Relaxed crystal structures

Ba2ThS6 (P42/nmc), relaxed in PBE:
{"group": "P4_2/nmc", "origin": 2, "cell": {"a": 5.532, "c": 16.179}, "sites": [["Ba", "4c", 0.75, 0.25, 0.1129], ["Th", "2a", 0.75, 0.25, 0.75], ["S", "4d", 0.25, 0.25, 0.2238], ["S", "8g", 0.25, 0.5601, 0.417]]}

Th2N2S (P-3m1), relaxed in PBE:
{"group": "P-3m1", "cell": {"a": 4.021, "c": 6.942}, "sites": [["Th", "2d", "1/3", "2/3", 0.2883], ["N", "2d", "1/3", "2/3", 0.6307], ["S", "1a", 0, 0, 0]]}

Th3N4 (R-3m), relaxed in PBE:
{"group": "R-3m", "cell": {"a": 3.879, "c": 27.474}, "sites": [["Th", "3a", 0, 0, 0], ["Th", "6c", 0, 0, 0.2219], ["N", "6c", 0, 0, 0.1326], ["N", "6c", 0, 0, 0.3769]]}

Th2SbN2 (Cmce), relaxed in PBE:
{"group": "Cmce", "cell": {"a": 14.028, "b": 5.773, "c": 11.49}, "sites": [["Th", "16g", 0.168, 0.2538, 0.8752], ["N", "8d", 0.2498, 0, 0], ["N", "8e", 0.25, -0.0083, 0.25], ["Sb", "8f", 0, 0.1855, 0.1074]]}

Th3Pd3Sb4 (I-43d), relaxed in PBE:
{"group": "I-43d", "cell": {"a": 9.932}, "sites": [["Th", "12a", 0.375, 0, 0.25], ["Pd", "12b", 0.875, 0, 0.25], ["Sb", "16c", 0.085, 0.085, 0.085]]}

Th3Ni3Bi4 (I-43d), relaxed in PBE:
{"group": "I-43d", "cell": {"a": 9.838}, "sites": [["Th", "12a", 0.375, 0, 0.25], ["Ni", "12b", 0.875, 0, 0.25], ["Bi", "16c", 0.0827, 0.0827, 0.0827]]}

ThVN3 (Pnma), relaxed in PBE:
{"group": "Pnma", "cell": {"a": 5.501, "b": 7.739, "c": 5.479}, "sites": [["Th", "4c", 0.0368, 0.25, 0.9973], ["V", "4b", 0, 0, 0.5], ["N", "4c", 0.4901, 0.25, 0.063], ["N", "8d", 0.2912, 0.0331, 0.7124]]}

ThNbN3 (Pnma), relaxed in PBE:
{"group": "Pnma", "cell": {"a": 5.78, "b": 8.055, "c": 5.687}, "sites": [["Th", "4c", 0.0462, 0.25, 0.9941], ["Nb", "4b", 0, 0, 0.5], ["N", "4c", 0.4721, 0.25, 0.0933], ["N", "8d", 0.3011, 0.0486, 0.7015]]}

ThIrSb (F-43m), relaxed in PBE:
{"group": "F-43m", "cell": {"a": 6.757}, "sites": [["Th", "4a", 0, 0, 0], ["Sb", "4b", 0.5, 0.5, 0.5], ["Ir", "4c", 0.25, 0.25, 0.25]]}

Th3Rh3Bi4 (I-43d), relaxed in PBE:
{"group": "I-43d", "cell": {"a": 10.027}, "sites": [["Th", "12a", 0.375, 0, 0.25], ["Rh", "12b", 0.875, 0, 0.25], ["Bi", "16c", 0.0862, 0.0862, 0.0862]]}
